Relaxed point defects in BiNaS2 (C2/m)

Each is one defect in a periodic cell, named by the atoms that it adds and removes. Nearby atoms may have rearranged, and its site needn't be the most stable one. Unless it was free, the lattice is the bulk crystal's, which may come from another functional.

One Bi vacancy (Bi20Na21S42), relaxed in r2SCAN+rVV10:
83
Lattice="-9.4493 0 -6.5793 -7.1959 0 -19.7355 -20.0253 -14.0111 -6.5805" pbc="T T T"
Na -31.957 -13.988 -29.56
S -29.656 -9.93 -27.975
S -29.564 -13.895 -27.87
S -25.997 -8.047 -27.924
Bi -27.194 -13.97 -26.312
Bi -34.187 -13.941 -26.331
Na -27.215 -10.034 -26.309
Bi -23.688 -7.975 -26.343
Bi -30.549 -11.965 -26.229
S -28.277 -12.165 -24.801
S -31.892 -13.941 -24.699
S -24.788 -10.021 -24.662
S -17.815 -1.997 -24.7
S -21.426 -8.054 -24.632
Bi -22.496 -10.027 -23.111
Na -18.937 -7.979 -23.053
Na -22.524 -5.981 -23.066
Bi -18.98 -4.012 -23.135
Na -29.496 -13.976 -22.998
Na -26.042 -11.971 -22.994
Na -15.437 -2.002 -23.009
S -27.382 -9.99 -21.36
S -23.646 -7.988 -21.356
S -20.077 -5.91 -21.438
S -23.648 -12.011 -21.276
S -16.665 -4.125 -21.308
S -13.074 -1.973 -21.283
Na -24.996 -10 -19.877
Bi -21.304 -7.901 -19.92
Bi -31.744 -13.981 -19.771
Bi -28.351 -11.949 -19.79
Bi -17.718 -5.947 -19.812
Na -14.219 -4.033 -19.705
Bi -10.736 -1.981 -19.687
S -25.92 -11.971 -18.066
S -15.499 -6.091 -18.149
S -15.42 -2.043 -18.063
S -11.804 -3.876 -18.002
S -19.421 -8.457 -17.931
S -21.176 -9.598 -17.741
Na -27.084 -14.008 -16.439
Na -16.619 -8.089 -16.428
Na -20.128 -6.07 -16.441
Bi -16.564 -3.967 -16.441
Na -13.024 -1.959 -16.394
Na -23.572 -12.066 -16.342
S -24.819 -10.022 -14.82
S -17.672 -6.037 -14.809
S -14.285 -4.057 -14.758
S -21.239 -12.101 -14.653
S -10.644 -1.927 -14.685
S -7.072 -0.014 -14.701
S -21.215 -7.912 -14.626
Bi -18.902 -8.072 -13.266
Bi -25.939 -12.017 -13.164
Na -22.396 -10.004 -13.154
Bi -15.389 -6.02 -13.169
Na -11.834 -3.967 -13.135
Bi -8.304 -1.942 -13.076
S -23.641 -11.961 -11.466
S -19.945 -9.994 -11.501
S -16.493 -8.079 -11.477
S -13.084 -5.937 -11.52
S -9.385 -4.055 -11.491
S -9.472 -0.052 -11.504
S -13.107 -2.072 -11.42
Na -21.188 -11.983 -9.879
Bi -17.606 -9.993 -9.925
Na -14.025 -8.015 -9.854
Na -17.668 -6.063 -9.88
Bi -14.169 -4.003 -9.916
Na -10.651 -2.012 -9.837
S -8.187 -2.111 -8.27
S -18.8 -12.035 -8.195
S -15.267 -6.072 -8.163
S -11.915 -4.022 -8.193
S -4.679 -0.022 -8.101
Bi -12.922 -6.058 -6.619
Na -9.438 -4.021 -6.597
Bi -5.911 -2.01 -6.543
S -7.133 -0.001 -4.992
S -10.676 -5.909 -4.897
S -7.026 -4.024 -4.911
